Relaxed structures from a DFT study of Ge on Co's site in Co (P63/mmc)

They can include metastable forms and reference structures, such as a clean host or a free molecule. Learned potentials proposed many of the starting structures, and made any amorphous part.

A periodic cell (Co95Ge, net moment 158.8 μB), relaxed in RPBE:
96
Lattice="10.0649 0 0 -5.0325 8.7165 0 0 0 12.2159" pbc="T T T"
Ge 0.004 1.455 1.013
Co 2.547 1.454 1.013
Co 5.036 1.455 1.013
Co 7.526 1.454 1.013
Co 3.782 3.636 1.013
Co 6.29 3.636 1.013
Co -1.268 3.657 1.013
Co 1.275 3.657 1.013
Co -2.513 5.812 1.013
Co 0.004 5.822 1.013
Co 2.521 5.812 1.013
Co 5.036 5.808 1.013
Co -3.757 7.968 1.013
Co -1.246 7.987 1.013
Co 1.254 7.987 1.013
Co 3.765 7.968 1.013
Co 3.783 0.726 3.049
Co 6.29 0.726 3.048
Co -1.255 5.091 3.049
Co 1.262 5.091 3.048
Co 3.777 5.086 3.05
Co -2.509 7.262 3.048
Co 2.516 7.262 3.048
Co 1.271 0.722 3.09
Co 8.801 0.722 3.09
Co 0.004 2.918 3.09
Co 2.526 2.91 3.052
Co 5.036 2.906 3.05
Co 7.547 2.91 3.052
Co 6.295 5.086 3.05
Co 0.004 7.265 3.054
Co 5.036 7.259 3.052
Co 0.004 1.454 5.098
Co 2.522 1.452 5.084
Co 5.036 1.454 5.086
Co 7.55 1.452 5.083
Co -1.254 3.636 5.083
Co 1.261 3.636 5.084
Co 3.778 3.633 5.087
Co 6.294 3.633 5.087
Co -2.513 5.812 5.085
Co 0.004 5.813 5.087
Co 2.52 5.812 5.085
Co 5.036 5.813 5.087
Co -3.768 7.99 5.083
Co -1.254 7.991 5.087
Co 1.261 7.991 5.087
Co 3.775 7.99 5.083
Co 1.265 0.726 7.12
Co 3.779 0.727 7.12
Co 6.293 0.727 7.12
Co 8.807 0.726 7.121
Co 0.004 2.91 7.121
Co 2.518 2.906 7.12
Co 5.036 2.905 7.12
Co 7.554 2.906 7.121
Co -1.254 5.087 7.121
Co 1.261 5.087 7.12
Co 3.776 5.087 7.12
Co 6.296 5.087 7.121
Co -2.511 7.265 7.12
Co 0.004 7.265 7.12
Co 2.518 7.265 7.12
Co 5.036 7.267 7.121
Co 0.004 1.454 9.144
Co 2.522 1.452 9.158
Co 5.036 1.454 9.156
Co 7.55 1.452 9.158
Co -1.254 3.636 9.158
Co 1.261 3.636 9.158
Co 3.778 3.633 9.155
Co 6.294 3.633 9.155
Co -2.513 5.812 9.156
Co 0.004 5.813 9.155
Co 2.52 5.812 9.156
Co 5.036 5.813 9.155
Co -3.768 7.99 9.158
Co -1.254 7.991 9.155
Co 1.261 7.991 9.155
Co 3.775 7.99 9.158
Co 1.271 0.722 11.152
Co 3.783 0.726 11.193
Co 6.29 0.726 11.193
Co 8.801 0.722 11.153
Co 0.004 2.917 11.152
Co 2.526 2.91 11.189
Co 5.036 2.906 11.191
Co 7.547 2.91 11.19
Co -1.255 5.091 11.193
Co 1.262 5.091 11.193
Co 3.777 5.086 11.191
Co 6.295 5.086 11.191
Co -2.508 7.262 11.193
Co 0.004 7.265 11.187
Co 2.516 7.262 11.193
Co 5.036 7.258 11.19

A periodic cell (Co95Ge, net moment 154.8 μB), relaxed in RPBE:
96
Lattice="10.0649 0 0 -5.0325 8.7165 0 0 0 12.2159" pbc="T T T"
Ge 0 1.453 1.018
Co 2.543 1.453 1.018
Co 5.032 1.453 1.018
Co 7.522 1.453 1.018
Co 3.779 3.635 1.018
Co 6.286 3.635 1.018
Co -1.272 3.655 1.018
Co 1.272 3.655 1.018
Co -2.517 5.811 1.018
Co 0 5.821 1.018
Co 2.517 5.811 1.018
Co 5.032 5.806 1.018
Co -3.761 7.967 1.018
Co -1.25 7.985 1.018
Co 1.25 7.985 1.018
Co 3.761 7.967 1.018
Co 1.269 0.72 3.096
Co 3.779 0.725 3.053
Co 6.286 0.725 3.053
Co 8.796 0.72 3.096
Co 0 2.918 3.096
Co 2.522 2.909 3.056
Co 5.032 2.905 3.056
Co 7.543 2.909 3.056
Co -1.259 5.09 3.053
Co 1.259 5.09 3.053
Co 3.774 5.085 3.056
Co 6.291 5.085 3.056
Co -2.512 7.26 3.053
Co 0 7.264 3.059
Co 2.512 7.26 3.053
Co 5.032 7.257 3.056
Co 0 1.453 5.102
Co 2.519 1.451 5.09
Co 5.032 1.453 5.091
Co 7.546 1.451 5.09
Co -1.258 3.635 5.09
Co 1.258 3.635 5.09
Co 3.774 3.632 5.092
Co 6.291 3.632 5.092
Co -2.516 5.811 5.091
Co 0 5.812 5.092
Co 2.516 5.811 5.091
Co 5.032 5.812 5.092
Co -3.772 7.989 5.09
Co -1.257 7.99 5.092
Co 1.257 7.99 5.092
Co 3.772 7.989 5.09
Co 1.261 0.725 7.126
Co 3.775 0.725 7.126
Co 6.29 0.725 7.126
Co 8.804 0.725 7.126
Co 0 2.909 7.126
Co 2.516 2.905 7.126
Co 5.032 2.904 7.126
Co 7.549 2.905 7.126
Co -1.257 5.086 7.126
Co 1.257 5.086 7.126
Co 3.773 5.085 7.126
Co 6.292 5.085 7.126
Co -2.515 7.264 7.126
Co 0 7.264 7.126
Co 2.515 7.264 7.126
Co 5.032 7.264 7.126
Co 0 1.453 9.15
Co 2.519 1.451 9.162
Co 5.032 1.453 9.161
Co 7.546 1.451 9.162
Co -1.258 3.635 9.162
Co 1.258 3.635 9.162
Co 3.774 3.632 9.16
Co 6.291 3.632 9.16
Co -2.516 5.811 9.161
Co 0 5.812 9.159
Co 2.516 5.811 9.161
Co 5.032 5.812 9.16
Co -3.772 7.989 9.162
Co -1.257 7.99 9.159
Co 1.257 7.99 9.159
Co 3.772 7.989 9.162
Co 1.269 0.72 11.156
Co 3.779 0.725 11.198
Co 6.286 0.725 11.198
Co 8.796 0.72 11.156
Co 0 2.918 11.156
Co 2.522 2.909 11.195
Co 5.032 2.905 11.195
Co 7.543 2.909 11.195
Co -1.259 5.09 11.198
Co 1.259 5.09 11.198
Co 3.774 5.085 11.195
Co 6.291 5.085 11.195
Co -2.512 7.26 11.198
Co 0 7.264 11.193
Co 2.512 7.26 11.198
Co 5.032 7.257 11.195

A periodic cell (Co95Ge, net moment 147.7 μB), relaxed in PBEsol:
96
Lattice="9.825 0 0 -4.9125 8.5087 0 0 0 11.9028" pbc="T T T"
Ge 0 1.418 0.992
Co 2.482 1.42 0.992
Co 4.912 1.418 0.992
Co 7.343 1.42 0.992
Co 3.688 3.547 0.992
Co 6.137 3.547 0.992
Co -1.242 3.567 0.992
Co 1.242 3.567 0.992
Co -2.456 5.673 0.992
Co 0 5.68 0.992
Co 2.456 5.673 0.992
Co 4.912 5.668 0.992
Co -3.673 7.777 0.992
Co -1.222 7.796 0.992
Co 1.222 7.796 0.992
Co 3.673 7.777 0.992
Co 1.239 0.703 3.015
Co 3.689 0.708 2.976
Co 6.136 0.708 2.976
Co 8.586 0.703 3.015
Co 0 2.849 3.015
Co 2.461 2.839 2.977
Co 4.912 2.836 2.978
Co 7.364 2.839 2.977
Co -1.229 4.968 2.976
Co 1.229 4.968 2.976
Co 3.684 4.963 2.978
Co 6.141 4.963 2.978
Co -2.453 7.088 2.976
Co 0 7.091 2.978
Co 2.453 7.088 2.976
Co 4.912 7.086 2.977
Co 0 1.418 4.964
Co 2.459 1.416 4.962
Co 4.912 1.419 4.961
Co 7.366 1.416 4.962
Co -1.228 3.548 4.962
Co 1.228 3.548 4.962
Co 3.684 3.545 4.96
Co 6.141 3.545 4.96
Co -2.457 5.672 4.961
Co 0 5.673 4.961
Co 2.457 5.672 4.961
Co 4.912 5.673 4.96
Co -3.682 7.798 4.962
Co -1.227 7.799 4.961
Co 1.227 7.799 4.961
Co 3.682 7.798 4.962
Co 1.23 0.708 6.943
Co 3.685 0.707 6.943
Co 6.14 0.707 6.943
Co 8.595 0.708 6.943
Co 0 2.838 6.943
Co 2.456 2.836 6.943
Co 4.912 2.836 6.943
Co 7.369 2.836 6.943
Co -1.227 4.965 6.943
Co 1.227 4.965 6.943
Co 3.684 4.964 6.943
Co 6.141 4.964 6.943
Co -2.454 7.091 6.943
Co 0 7.091 6.943
Co 2.454 7.091 6.943
Co 4.912 7.091 6.943
Co 0 1.418 8.922
Co 2.459 1.416 8.924
Co 4.912 1.419 8.926
Co 7.366 1.416 8.924
Co -1.228 3.548 8.924
Co 1.228 3.548 8.924
Co 3.684 3.545 8.926
Co 6.141 3.545 8.926
Co -2.457 5.672 8.926
Co 0 5.673 8.926
Co 2.457 5.672 8.926
Co 4.912 5.673 8.926
Co -3.682 7.798 8.924
Co -1.227 7.799 8.926
Co 1.227 7.799 8.926
Co 3.682 7.798 8.924
Co 1.239 0.703 10.872
Co 3.689 0.708 10.911
Co 6.136 0.708 10.911
Co 8.586 0.703 10.872
Co 0 2.849 10.872
Co 2.461 2.839 10.91
Co 4.912 2.836 10.909
Co 7.364 2.839 10.91
Co -1.229 4.968 10.911
Co 1.229 4.968 10.911
Co 3.684 4.963 10.909
Co 6.141 4.963 10.909
Co -2.453 7.088 10.911
Co 0 7.091 10.908
Co 2.453 7.088 10.911
Co 4.912 7.086 10.91
